Relaxed structures from a DFT study of O on Se's site in free-standing monolayer 1T-SnSe2

They can include metastable forms and reference structures, such as a clean host or a free molecule. Learned potentials proposed many of the starting structures, and made any amorphous part.

A slab (OSe71Sn36, charge -2), relaxed in r2SCAN+rVV10:
108
Lattice="22.8928 0 0 -11.4464 19.8258 0 0 0 19" pbc="T T F"
Se 1.942 1.081 7.799
Se 20.948 1.083 7.79
Se -0.003 4.447 7.8
Se 19.079 4.403 7.941
Se 11.444 17.627 7.939
Se 5.761 1.112 7.985
Se 9.52 1.113 8.047
Se 13.36 1.114 8.042
Se 17.121 1.11 7.971
Se 3.804 4.4 7.955
Se 7.624 4.385 8.034
Se 15.254 4.387 8.025
Se -1.943 7.742 7.982
Se 1.935 7.74 7.985
Se 5.701 7.715 8.033
Se 17.181 7.72 8.029
Se -3.826 10.996 8.048
Se -0.005 11.019 8.04
Se 3.815 10.994 8.046
Se -5.745 14.32 8.047
Se 1.885 14.325 8.05
Se 5.735 14.32 8.04
Se 9.518 14.323 8.023
Se 13.368 14.325 8.027
Se -7.622 17.579 7.98
Se -3.815 17.618 8.039
Se 3.805 17.618 8.03
Se 7.613 17.579 7.97
Se 11.441 4.405 8.059
Se 9.551 7.717 8.054
Se 13.33 7.718 8.053
Se 7.627 11.011 8.057
Se 11.441 10.991 8.052
Se 15.258 11.013 8.06
Se -1.896 14.326 8.053
Se -0.007 17.603 8.05
Sn -0.004 0.158 9.39
Sn -1.775 3.224 9.39
Sn 1.761 3.221 9.406
Sn 3.804 0.001 9.508
Sn 19.08 0.002 9.494
Sn -0.006 6.6 9.509
Sn 9.561 16.566 9.548
Sn 7.618 0.001 9.608
Sn 11.442 0.001 9.631
Sn 15.266 0.001 9.598
Sn 5.663 3.302 9.565
Sn 9.519 3.304 9.627
Sn 13.364 3.304 9.623
Sn 17.219 3.303 9.55
Sn 3.783 6.559 9.565
Sn 7.612 6.599 9.616
Sn 11.441 6.605 9.632
Sn 15.27 6.599 9.611
Sn 19.099 6.561 9.556
Sn -1.912 9.903 9.609
Sn 1.901 9.903 9.608
Sn 5.713 9.898 9.626
Sn 9.532 9.912 9.631
Sn 13.351 9.912 9.632
Sn 17.17 9.898 9.627
Sn -3.823 13.214 9.634
Sn -0.005 13.213 9.629
Sn 3.814 13.214 9.63
Sn 7.635 13.227 9.62
Sn 11.442 13.231 9.609
Sn 15.248 13.227 9.625
Sn -5.735 16.525 9.607
Sn -1.915 16.521 9.629
Sn 1.906 16.521 9.625
Sn 5.726 16.526 9.597
Sn 13.322 16.567 9.554
O -0.005 2.201 10.136
Se 3.658 2.214 11.068
Se 19.228 2.215 11.054
Se -1.853 5.363 11.061
Se 1.838 5.366 11.069
Se 5.74 18.735 11.145
Se -9.636 18.844 11.059
Se 9.623 18.848 11.053
Se 7.566 2.204 11.174
Se 11.444 2.225 11.207
Se 15.318 2.203 11.165
Se 5.659 5.471 11.17
Se 9.538 5.496 11.208
Se 13.346 5.494 11.204
Se 17.222 5.471 11.16
Se -3.795 8.755 11.172
Se -0.006 8.789 11.159
Se 3.784 8.756 11.174
Se 7.62 8.819 11.207
Se 11.441 8.809 11.21
Se 15.265 8.817 11.206
Se -5.751 12.101 11.209
Se -1.894 12.089 11.204
Se 1.886 12.09 11.202
Se 5.741 12.104 11.206
Se 9.523 12.118 11.202
Se 13.359 12.118 11.204
Se -3.833 15.447 11.204
Se -0.004 15.419 11.204
Se 3.827 15.448 11.197
Se -7.672 15.469 11.17
Se 7.659 15.47 11.163
Se 11.441 15.485 11.158
Se -5.747 18.732 11.158
Se -1.942 18.72 11.203
Se 1.937 18.722 11.198

A slab (OSe71Sn36, charge -2), relaxed in r2SCAN+rVV10:
108
Lattice="22.8928 0 0 -11.4464 19.8258 0 0 0 19" pbc="T T F"
Se 1.957 1.065 7.801
Se 20.943 1.084 7.793
Se -0.013 4.477 7.806
Se 3.828 4.42 7.938
Se 19.105 4.418 7.937
Se 11.466 17.649 7.928
Se 5.756 1.112 7.974
Se 9.542 1.092 8.039
Se 13.357 1.113 8.04
Se 17.141 1.092 7.972
Se 7.616 4.417 8.018
Se 11.469 4.422 8.045
Se 15.247 4.415 8.017
Se -1.924 7.722 7.973
Se 1.928 7.741 7.981
Se 5.72 7.7 8.02
Se 9.547 7.72 8.044
Se 13.349 7.698 8.038
Se 17.177 7.719 8.019
Se -3.835 11.027 8.037
Se 0.023 11.038 8.036
Se 3.803 11.029 8.044
Se 7.65 11.033 8.046
Se 11.429 11.022 8.036
Se 15.283 11.031 8.041
Se -5.725 14.302 8.033
Se 5.729 14.323 8.04
Se 9.533 14.307 8.012
Se 13.361 14.327 8.013
Se -7.634 17.611 7.965
Se -3.787 17.638 8.029
Se -0.017 17.634 8.048
Se 3.831 17.638 8.03
Se 7.602 17.61 7.968
Se -1.898 14.328 8.051
Se 1.905 14.304 8.051
Sn -0.001 0.166 9.389
Sn -1.768 3.228 9.396
Sn 1.776 3.234 9.391
Sn 3.816 0.008 9.497
Sn 19.085 0.009 9.492
Sn 5.677 3.313 9.547
Sn 17.224 3.313 9.548
Sn -3.787 6.568 9.546
Sn 0.003 6.614 9.505
Sn -9.564 16.574 9.538
Sn 9.569 16.571 9.54
Sn 7.628 0.011 9.599
Sn 11.452 0.01 9.627
Sn 15.272 0.01 9.6
Sn 9.53 3.314 9.617
Sn 13.372 3.312 9.615
Sn 3.796 6.572 9.551
Sn 7.622 6.609 9.604
Sn 11.45 6.614 9.62
Sn 15.277 6.608 9.6
Sn -5.715 9.906 9.612
Sn -1.904 9.913 9.602
Sn 1.911 9.913 9.607
Sn 5.722 9.908 9.62
Sn 9.54 9.921 9.619
Sn 13.359 9.921 9.615
Sn -7.637 13.236 9.608
Sn -3.814 13.224 9.623
Sn 0.004 13.222 9.629
Sn 3.822 13.224 9.63
Sn 7.642 13.236 9.614
Sn 11.45 13.238 9.595
Sn -5.726 16.534 9.594
Sn -1.906 16.531 9.625
Sn 1.914 16.53 9.628
Sn 5.732 16.533 9.599
O -0.005 2.205 10.125
Se -9.612 18.863 11.046
Se 9.626 18.886 11.048
Se 3.688 2.204 11.053
Se 19.259 2.201 11.053
Se -1.829 5.381 11.054
Se 1.841 5.402 11.057
Se 11.469 15.47 11.146
Se -5.751 18.771 11.146
Se 5.763 18.752 11.144
Se 7.551 2.205 11.165
Se 11.475 2.212 11.201
Se 15.305 2.204 11.166
Se 5.683 5.487 11.153
Se 9.536 5.533 11.197
Se 13.368 5.511 11.191
Se 17.219 5.509 11.153
Se 3.774 8.749 11.17
Se -3.803 8.752 11.163
Se 0.021 8.773 11.155
Se 7.649 8.804 11.197
Se 11.434 8.81 11.198
Se 15.294 8.804 11.192
Se -5.731 12.118 11.192
Se -1.899 12.128 11.199
Se 1.907 12.106 11.2
Se 5.742 12.145 11.203
Se 9.545 12.135 11.189
Se 13.36 12.156 11.189
Se -3.807 15.432 11.195
Se -0.018 15.417 11.207
Se 3.855 15.432 11.201
Se -7.681 15.47 11.156
Se 7.65 15.465 11.163
Se -1.922 18.737 11.195
Se 1.932 18.761 11.2

A slab (OSe71Sn36, charge +2), relaxed in HSE06:
108
Lattice="22.9362 0 0 -11.4681 19.8634 0 0 0 19" pbc="T T F"
Se 1.21 1.265 7.548
Se 21.728 1.264 7.551
Se 0.002 4.675 7.868
Se 3.775 4.382 7.959
Se 7.642 4.403 8.032
Se 15.302 4.4 8.036
Se 19.166 4.381 7.966
Se 9.554 1.082 8.116
Se 13.392 1.082 8.119
Se 11.472 4.408 8.067
Se 5.723 7.729 8.074
Se 9.559 7.74 8.079
Se 13.386 7.74 8.079
Se 17.223 7.729 8.075
Se -1.913 7.801 8.081
Se 1.92 7.802 8.08
Se 11.473 11.065 8.146
Se 5.668 1.025 8.152
Se 17.279 1.026 8.161
Se -3.827 11.076 8.166
Se 0.004 11.069 8.179
Se 3.835 11.076 8.166
Se 7.646 11.058 8.152
Se 15.298 11.057 8.151
Se -5.749 14.377 8.211
Se -1.913 14.362 8.221
Se 1.922 14.362 8.221
Se 5.759 14.379 8.213
Se 9.564 14.384 8.207
Se 13.381 14.383 8.206
Se -3.845 17.648 8.231
Se 0.005 17.64 8.202
Se 3.856 17.649 8.234
Se -7.678 17.739 8.264
Se 7.69 17.744 8.268
Se 11.473 17.717 8.252
Sn -1.703 3.328 9.395
Sn 1.711 3.328 9.391
Sn 5.689 3.329 9.535
Sn 17.254 3.328 9.544
Sn 9.55 3.324 9.63
Sn 13.392 3.324 9.632
Sn -3.786 6.599 9.591
Sn 3.794 6.599 9.589
Sn 7.637 6.616 9.611
Sn 11.472 6.622 9.627
Sn 15.306 6.616 9.61
Sn 0.004 6.708 9.629
Sn 7.7 0.01 9.728
Sn 11.472 0.006 9.712
Sn 15.245 0.01 9.733
Sn -5.726 9.918 9.696
Sn 5.734 9.918 9.696
Sn 9.559 9.923 9.684
Sn 13.385 9.922 9.684
Sn -1.917 9.952 9.721
Sn 1.925 9.952 9.72
Sn 0.005 0.153 9.753
Sn -3.819 13.236 9.773
Sn 0.004 13.243 9.78
Sn 3.827 13.236 9.773
Sn 7.66 13.233 9.757
Sn 11.473 13.234 9.751
Sn 15.286 13.232 9.755
Sn -5.708 16.513 9.812
Sn -1.897 16.548 9.794
Sn 1.906 16.548 9.794
Sn 5.715 16.512 9.816
Sn 9.597 16.56 9.786
Sn 13.35 16.559 9.785
Sn -7.434 19.743 9.949
Sn 7.447 19.742 9.958
O 0.006 2.254 10.245
Se 3.538 2.212 11.011
Se 19.412 2.211 11.017
Se -1.841 5.388 11.105
Se 1.85 5.386 11.102
Se 5.682 5.469 11.145
Se 17.26 5.471 11.148
Se 7.566 2.238 11.191
Se 11.471 2.234 11.218
Se 15.377 2.238 11.197
Se 9.539 5.511 11.186
Se 13.403 5.513 11.187
Se -3.806 8.761 11.234
Se 3.814 8.761 11.233
Se 7.639 8.788 11.228
Se 11.472 8.803 11.231
Se 15.305 8.787 11.228
Se 0.004 8.809 11.267
Se -5.739 12.121 11.306
Se -1.911 12.12 11.328
Se 1.919 12.121 11.328
Se 5.747 12.121 11.306
Se 9.564 12.123 11.298
Se 13.381 12.123 11.298
Se -7.664 15.498 11.344
Se 7.674 15.497 11.346
Se -1.894 18.789 11.315
Se 1.902 18.788 11.316
Se -9.611 18.942 11.296
Se 9.626 18.94 11.301
Se -3.812 15.435 11.364
Se 0.004 15.448 11.359
Se 3.819 15.434 11.366
Se 11.473 15.463 11.361
Se -5.625 18.734 11.447
Se 5.635 18.732 11.452

A slab (OSe71Sn36, charge +1, net moment 1 μB), relaxed in HSE06:
108
Lattice="22.9362 0 0 -11.4681 19.8634 0 0 0 19" pbc="T T F"
Se 1.209 1.272 7.572
Se 21.724 1.271 7.574
Se -0.003 4.677 7.894
Se 3.766 4.39 7.984
Se 19.17 4.39 7.992
Se 5.679 1.033 8.145
Se 17.258 1.034 8.149
Se 9.541 1.09 8.119
Se 13.397 1.091 8.121
Se 7.639 4.396 8.053
Se 11.47 4.412 8.092
Se 15.3 4.397 8.06
Se 5.71 7.731 8.094
Se 9.561 7.738 8.104
Se 13.379 7.738 8.11
Se 17.226 7.732 8.105
Se -1.917 7.801 8.116
Se 1.914 7.801 8.109
Se -3.832 11.06 8.182
Se -0.002 11.065 8.192
Se 3.83 11.06 8.172
Se 7.645 11.055 8.164
Se 11.47 11.052 8.164
Se 15.294 11.054 8.174
Se -5.758 14.376 8.216
Se -1.91 14.361 8.217
Se 1.908 14.362 8.212
Se 5.758 14.378 8.207
Se 9.553 14.385 8.209
Se 13.385 14.384 8.213
Se -0.001 17.635 8.192
Se -3.85 17.651 8.224
Se 3.85 17.653 8.221
Se 7.676 17.707 8.25
Se -7.676 17.705 8.252
Se 11.469 17.729 8.259
Sn -1.706 3.333 9.428
Sn 1.705 3.333 9.421
Sn 5.68 3.324 9.554
Sn 17.256 3.324 9.562
Sn -3.788 6.599 9.624
Sn 3.788 6.599 9.614
Sn 7.63 6.614 9.634
Sn 15.306 6.613 9.644
Sn 7.692 0.011 9.723
Sn 11.469 0.007 9.712
Sn 15.245 0.011 9.725
Sn 9.546 3.322 9.65
Sn 13.391 3.322 9.654
Sn 11.468 6.62 9.656
Sn 0 6.71 9.671
Sn -5.729 9.919 9.722
Sn 5.729 9.92 9.71
Sn 9.555 9.923 9.702
Sn 13.381 9.923 9.708
Sn -1.921 9.955 9.744
Sn 1.921 9.955 9.738
Sn -0.002 0.152 9.776
Sn -3.824 13.239 9.777
Sn 0 13.247 9.776
Sn 3.824 13.239 9.768
Sn 7.655 13.236 9.76
Sn 11.468 13.239 9.759
Sn 15.281 13.236 9.769
Sn -5.715 16.517 9.807
Sn 5.714 16.517 9.801
Sn -1.903 16.551 9.783
Sn 1.903 16.55 9.78
Sn 9.588 16.564 9.784
Sn 13.348 16.565 9.787
Sn -7.456 19.752 9.925
Sn 7.456 19.752 9.927
O -0.001 2.255 10.272
Se 3.543 2.233 11.033
Se 19.393 2.231 11.039
Se -1.854 5.39 11.142
Se 1.857 5.389 11.135
Se 7.562 2.229 11.202
Se 11.467 2.237 11.233
Se 15.373 2.228 11.207
Se 5.67 5.466 11.168
Se 9.542 5.508 11.211
Se 13.392 5.508 11.216
Se 17.266 5.465 11.178
Se 7.635 8.797 11.246
Se -3.81 8.766 11.261
Se 0.002 8.838 11.298
Se 3.812 8.766 11.251
Se 11.466 8.805 11.254
Se 15.3 8.797 11.256
Se -5.749 12.126 11.321
Se -1.909 12.131 11.336
Se 1.912 12.13 11.33
Se 5.749 12.125 11.311
Se 9.552 12.126 11.308
Se 13.382 12.126 11.314
Se -7.664 15.496 11.347
Se 0.001 15.453 11.348
Se 7.662 15.494 11.342
Se -1.908 18.786 11.311
Se 1.908 18.785 11.31
Se -9.623 18.936 11.306
Se 9.623 18.933 11.307
Se -3.814 15.453 11.362
Se 3.815 15.451 11.356
Se 11.467 15.481 11.365
Se -5.637 18.74 11.428
Se 5.636 18.737 11.428

A slab (OSe71Sn36), relaxed in HSE06:
108
Lattice="22.9362 0 0 -11.4681 19.8634 0 0 0 19" pbc="T T F"
Se 1.208 1.271 7.604
Se 21.723 1.271 7.605
Se -0.001 4.674 7.923
Se 3.758 4.398 8.009
Se 19.178 4.4 8.011
Se 5.699 1.048 8.122
Se 17.237 1.05 8.12
Se 9.528 1.097 8.106
Se 13.407 1.098 8.105
Se 7.632 4.392 8.063
Se 11.469 4.416 8.096
Se 15.304 4.394 8.066
Se 5.699 7.736 8.119
Se 9.564 7.742 8.123
Se 13.374 7.742 8.127
Se 17.237 7.738 8.125
Se -1.914 7.802 8.149
Se 1.912 7.801 8.146
Se -3.832 11.045 8.196
Se 3.83 11.044 8.19
Se 11.469 11.04 8.183
Se -0.001 11.062 8.211
Se 7.645 11.052 8.185
Se 15.292 11.053 8.192
Se -5.763 14.371 8.22
Se -1.903 14.359 8.213
Se 1.901 14.359 8.209
Se 5.763 14.372 8.212
Se 9.548 14.387 8.223
Se 13.391 14.387 8.227
Se -3.851 17.649 8.207
Se -0.001 17.622 8.174
Se 3.85 17.649 8.202
Se -7.674 17.655 8.234
Se 7.675 17.655 8.23
Se 11.469 17.739 8.279
Sn -1.706 3.336 9.459
Sn 1.704 3.336 9.457
Sn 5.674 3.318 9.566
Sn 17.262 3.318 9.567
Sn 3.787 6.598 9.646
Sn 7.683 0.01 9.705
Sn 11.468 0.007 9.693
Sn 15.253 0.01 9.701
Sn 9.544 3.318 9.65
Sn 13.393 3.318 9.651
Sn -3.787 6.598 9.651
Sn 7.628 6.609 9.655
Sn 11.468 6.617 9.67
Sn 15.309 6.609 9.66
Sn 0 6.709 9.714
Sn -5.729 9.92 9.741
Sn 5.729 9.921 9.734
Sn 9.556 9.923 9.724
Sn 13.381 9.923 9.728
Sn -0.001 0.15 9.815
Sn -1.92 9.956 9.768
Sn 1.92 9.956 9.765
Sn -3.826 13.242 9.782
Sn 3.826 13.242 9.774
Sn 7.656 13.239 9.776
Sn 11.468 13.243 9.777
Sn 15.28 13.239 9.783
Sn 0 13.251 9.779
Sn -5.72 16.522 9.796
Sn 5.721 16.522 9.789
Sn -1.905 16.553 9.767
Sn 1.905 16.553 9.763
Sn 9.585 16.569 9.796
Sn 13.351 16.568 9.798
Sn -7.48 19.762 9.884
Sn 7.481 19.763 9.881
O 0 2.255 10.304
Se 3.556 2.255 11.054
Se 19.379 2.255 11.056
Se 7.567 2.221 11.199
Se 11.468 2.243 11.226
Se 15.369 2.22 11.198
Se -1.864 5.391 11.176
Se 1.865 5.39 11.173
Se 5.665 5.457 11.191
Se 9.551 5.498 11.223
Se 13.383 5.498 11.225
Se 17.271 5.456 11.195
Se -3.813 8.769 11.284
Se 3.814 8.769 11.279
Se 7.638 8.801 11.268
Se 11.467 8.801 11.272
Se 15.297 8.801 11.274
Se 0.002 8.867 11.333
Se -5.755 12.124 11.335
Se -1.906 12.138 11.346
Se 1.909 12.138 11.342
Se 5.755 12.124 11.327
Se 9.545 12.121 11.328
Se 13.389 12.121 11.331
Se 0.001 15.461 11.338
Se 3.816 15.473 11.349
Se 7.655 15.491 11.348
Se -1.917 18.785 11.293
Se 1.919 18.784 11.291
Se -9.626 18.921 11.326
Se 9.626 18.92 11.324
Se -7.656 15.493 11.354
Se -3.814 15.474 11.356
Se 11.468 15.496 11.382
Se -5.646 18.748 11.396
Se 5.647 18.747 11.391

A slab (OSe71Sn36, charge +2), relaxed in rev-vdW-DF2:
108
Lattice="23.0873 0 0 -11.5437 19.9942 0 0 0 19" pbc="T T F"
Se 1.226 1.259 7.536
Se 21.854 1.259 7.538
Se -0.001 4.715 7.844
Se 3.797 4.413 7.926
Se 19.289 4.413 7.927
Se 7.688 4.436 7.996
Se 11.544 4.442 8.029
Se 15.4 4.436 7.997
Se 5.753 7.78 8.039
Se 9.618 7.792 8.047
Se 13.47 7.792 8.047
Se 17.334 7.78 8.039
Se -1.927 7.854 8.048
Se 1.926 7.854 8.048
Se 5.686 1.038 8.104
Se 17.403 1.038 8.106
Se 9.609 1.097 8.063
Se 13.48 1.097 8.063
Se -3.856 11.148 8.121
Se 0 11.137 8.134
Se 3.856 11.148 8.122
Se 7.692 11.128 8.115
Se 11.544 11.138 8.114
Se 15.395 11.128 8.114
Se 0 17.759 8.139
Se -5.798 14.476 8.161
Se -1.93 14.455 8.163
Se 1.931 14.456 8.163
Se 5.798 14.476 8.163
Se 9.623 14.48 8.174
Se 13.464 14.479 8.173
Se -3.877 17.765 8.172
Se 3.878 17.766 8.173
Se 11.543 17.832 8.233
Se -7.746 17.858 8.222
Se 7.746 17.858 8.224
Sn -1.725 3.346 9.402
Sn 1.724 3.345 9.402
Sn 5.722 3.353 9.539
Sn 17.365 3.353 9.541
Sn 9.608 3.349 9.627
Sn 13.479 3.349 9.627
Sn -3.814 6.643 9.596
Sn 3.813 6.643 9.595
Sn 7.683 6.662 9.616
Sn 11.544 6.667 9.634
Sn 15.404 6.662 9.616
Sn 0 6.755 9.641
Sn 7.744 0.011 9.71
Sn 11.544 0.008 9.69
Sn 15.344 0.011 9.711
Sn -1.934 10.022 9.72
Sn 1.934 10.022 9.72
Sn 5.767 9.983 9.697
Sn 9.617 9.989 9.69
Sn 13.47 9.989 9.69
Sn 17.321 9.983 9.696
Sn 0 0.142 9.779
Sn -3.849 13.326 9.757
Sn 0 13.334 9.762
Sn 3.849 13.326 9.758
Sn 7.706 13.319 9.756
Sn 11.544 13.321 9.756
Sn 15.382 13.319 9.755
Sn -5.751 16.625 9.798
Sn 5.751 16.626 9.799
Sn -1.915 16.66 9.769
Sn 1.915 16.66 9.769
Sn 9.652 16.665 9.801
Sn 13.435 16.665 9.799
Sn -7.5 19.881 9.938
Sn 7.501 19.882 9.94
O 0 2.27 10.298
Se 3.563 2.233 11.066
Se 19.523 2.234 11.068
Se -1.861 5.418 11.15
Se 1.861 5.417 11.149
Se 7.61 2.25 11.223
Se 11.544 2.244 11.245
Se 15.477 2.25 11.225
Se 5.721 5.511 11.189
Se 9.599 5.547 11.229
Se 13.488 5.547 11.229
Se 17.366 5.511 11.19
Se -3.832 8.822 11.274
Se 3.832 8.821 11.275
Se 7.684 8.848 11.271
Se 15.404 8.848 11.271
Se 0 8.873 11.308
Se 11.544 8.861 11.276
Se -5.775 12.205 11.338
Se 5.775 12.204 11.339
Se 9.62 12.201 11.34
Se 13.467 12.202 11.34
Se -1.91 18.915 11.33
Se 1.91 18.915 11.331
Se -1.925 12.211 11.355
Se 1.925 12.211 11.355
Se -3.837 15.54 11.383
Se 3.837 15.54 11.384
Se -7.71 15.595 11.383
Se 0 15.558 11.374
Se 7.71 15.595 11.385
Se 11.544 15.555 11.411
Se -9.67 19.058 11.353
Se 9.671 19.058 11.355
Se -5.668 18.861 11.462
Se 5.668 18.862 11.464

A slab (OSe71Sn36, charge +1, net moment 1 μB), relaxed in r2SCAN+rVV10:
108
Lattice="22.8928 0 0 -11.4464 19.8258 0 0 0 19" pbc="T T F"
Se 1.217 1.255 7.579
Se 21.667 1.254 7.586
Se -0.006 4.666 7.888
Se 3.755 4.377 7.961
Se 7.621 4.385 8.024
Se 19.133 4.382 7.987
Se 5.659 1.036 8.113
Se 17.234 1.044 8.125
Se 9.521 1.087 8.096
Se 13.374 1.091 8.102
Se 11.451 4.401 8.068
Se 15.277 4.39 8.05
Se 5.697 7.714 8.054
Se 9.546 7.72 8.068
Se 13.359 7.722 8.089
Se 17.196 7.717 8.096
Se -1.918 7.79 8.102
Se 1.906 7.788 8.08
Se 3.819 11.044 8.133
Se 7.631 11.034 8.121
Se 11.454 11.03 8.133
Se -3.826 11.043 8.17
Se -0.007 11.048 8.169
Se 15.27 11.033 8.157
Se -5.747 14.349 8.199
Se -1.91 14.336 8.2
Se 1.9 14.338 8.184
Se 5.747 14.354 8.169
Se 9.541 14.359 8.178
Se 13.362 14.356 8.193
Se -3.843 17.616 8.2
Se -0.003 17.605 8.171
Se 3.84 17.623 8.191
Se -7.668 17.662 8.226
Se 7.671 17.67 8.217
Se 11.45 17.691 8.247
Sn -1.707 3.324 9.442
Sn 1.706 3.324 9.428
Sn 5.667 3.318 9.547
Sn 9.526 3.316 9.638
Sn 17.226 3.319 9.574
Sn -3.78 6.588 9.634
Sn 3.78 6.589 9.596
Sn 7.615 6.601 9.612
Sn 11.446 6.607 9.643
Sn 15.278 6.601 9.648
Sn 7.67 0.01 9.712
Sn 11.447 0.008 9.705
Sn 15.223 0.01 9.716
Sn 13.367 3.316 9.651
Sn 0 6.7 9.664
Sn -5.718 9.901 9.726
Sn -1.917 9.939 9.744
Sn 1.917 9.94 9.72
Sn 5.718 9.902 9.679
Sn 9.537 9.904 9.677
Sn 13.356 9.903 9.7
Sn 3.818 13.217 9.745
Sn 7.641 13.21 9.734
Sn 11.447 13.211 9.746
Sn -0.001 0.143 9.788
Sn -3.818 13.217 9.779
Sn 0 13.226 9.77
Sn 15.252 13.21 9.767
Sn -5.707 16.49 9.799
Sn -1.901 16.522 9.778
Sn 1.901 16.522 9.768
Sn 5.708 16.49 9.779
Sn 9.569 16.528 9.778
Sn 13.323 16.528 9.788
Sn -7.459 19.722 9.899
Sn 7.46 19.722 9.903
O 0.001 2.25 10.299
Se 3.545 2.232 11.051
Se 19.351 2.227 11.068
Se 1.856 5.387 11.144
Se 7.546 2.227 11.205
Se 11.442 2.233 11.239
Se 15.343 2.221 11.221
Se -1.845 5.385 11.161
Se 5.663 5.464 11.166
Se 9.52 5.5 11.209
Se 13.362 5.498 11.227
Se 17.23 5.46 11.202
Se 3.807 8.753 11.243
Se 7.619 8.782 11.233
Se -3.8 8.753 11.281
Se 0.008 8.825 11.303
Se 11.439 8.788 11.253
Se 15.267 8.781 11.271
Se -5.738 12.104 11.337
Se -1.903 12.112 11.348
Se 1.915 12.11 11.329
Se 5.738 12.1 11.298
Se 9.529 12.097 11.3
Se 13.352 12.099 11.32
Se 7.644 15.456 11.339
Se -1.907 18.755 11.317
Se 1.907 18.751 11.315
Se -9.598 18.889 11.324
Se 9.599 18.884 11.323
Se -3.809 15.429 11.372
Se 0.004 15.428 11.355
Se 3.813 15.422 11.35
Se 11.443 15.44 11.374
Se -7.648 15.462 11.361
Se -5.639 18.714 11.421
Se 5.638 18.705 11.416

A slab (OSe71Sn36, charge +1, net moment 1 μB), relaxed in rev-vdW-DF2:
108
Lattice="23.0873 0 0 -11.5437 19.9942 0 0 0 19" pbc="T T F"
Se 1.228 1.26 7.557
Se 21.854 1.26 7.56
Se 3.792 4.419 7.941
Se 19.294 4.42 7.95
Se -0.002 4.714 7.863
Se 7.685 4.426 8.004
Se 11.545 4.442 8.04
Se 15.405 4.427 8.012
Se 5.743 7.78 8.046
Se 5.701 1.045 8.092
Se 17.386 1.047 8.095
Se 9.598 1.099 8.063
Se 13.491 1.1 8.065
Se 9.624 7.79 8.055
Se 13.467 7.79 8.061
Se 17.345 7.781 8.059
Se -1.926 7.853 8.075
Se 1.924 7.853 8.07
Se -3.857 11.134 8.133
Se -0.001 11.137 8.147
Se 3.854 11.135 8.124
Se 7.695 11.127 8.113
Se 11.546 11.124 8.118
Se 15.396 11.127 8.126
Se 0 17.75 8.135
Se -5.801 14.473 8.167
Se -1.922 14.455 8.164
Se 1.92 14.456 8.161
Se 5.8 14.476 8.158
Se 9.619 14.481 8.169
Se 13.472 14.482 8.176
Se -7.741 17.819 8.21
Se -3.877 17.766 8.168
Se 3.877 17.767 8.166
Se 7.74 17.821 8.205
Se 11.546 17.843 8.239
Sn 1.722 3.35 9.421
Sn -1.722 3.35 9.428
Sn 5.716 3.347 9.55
Sn 9.607 3.345 9.634
Sn 13.481 3.345 9.638
Sn 17.372 3.347 9.56
Sn -3.812 6.642 9.622
Sn 3.813 6.642 9.611
Sn 7.681 6.657 9.624
Sn 11.544 6.663 9.644
Sn 15.407 6.657 9.634
Sn 7.737 0.01 9.705
Sn 11.544 0.007 9.69
Sn 15.351 0.01 9.707
Sn 0 6.756 9.676
Sn -5.766 9.983 9.712
Sn -1.933 10.023 9.738
Sn 1.934 10.023 9.733
Sn 5.767 9.984 9.695
Sn 9.618 9.987 9.692
Sn 13.47 9.987 9.699
Sn 7.706 13.321 9.75
Sn 0 0.139 9.804
Sn -3.85 13.328 9.764
Sn 0 13.336 9.764
Sn 3.85 13.329 9.757
Sn 11.544 13.322 9.757
Sn 15.382 13.321 9.763
Sn -5.754 16.629 9.795
Sn 5.755 16.629 9.791
Sn -1.916 16.661 9.765
Sn 1.917 16.661 9.764
Sn 9.65 16.667 9.794
Sn 13.437 16.667 9.802
Sn -7.52 19.89 9.91
Sn 7.521 19.889 9.909
O 0 2.266 10.32
Se 19.515 2.25 11.084
Se 3.573 2.252 11.078
Se 7.612 2.243 11.226
Se 15.474 2.241 11.231
Se -1.868 5.42 11.179
Se 1.873 5.42 11.173
Se 5.714 5.507 11.202
Se 9.607 5.543 11.237
Se 13.479 5.542 11.242
Se 17.374 5.506 11.212
Se 11.543 2.25 11.252
Se -3.834 8.823 11.293
Se 3.838 8.824 11.282
Se 0.002 8.902 11.334
Se 7.684 8.855 11.273
Se 11.542 8.859 11.282
Se 15.401 8.854 11.285
Se -5.783 12.203 11.349
Se 5.786 12.202 11.337
Se 9.612 12.199 11.339
Se 13.472 12.199 11.346
Se -1.921 18.912 11.328
Se 1.922 18.911 11.329
Se -1.921 12.214 11.363
Se 1.924 12.214 11.359
Se -7.706 15.59 11.385
Se -3.838 15.557 11.384
Se 0.001 15.559 11.37
Se 3.839 15.556 11.381
Se 7.707 15.588 11.377
Se 11.541 15.567 11.412
Se -5.678 18.868 11.443
Se 5.679 18.867 11.442
Se -9.675 19.048 11.363
Se 9.675 19.045 11.361
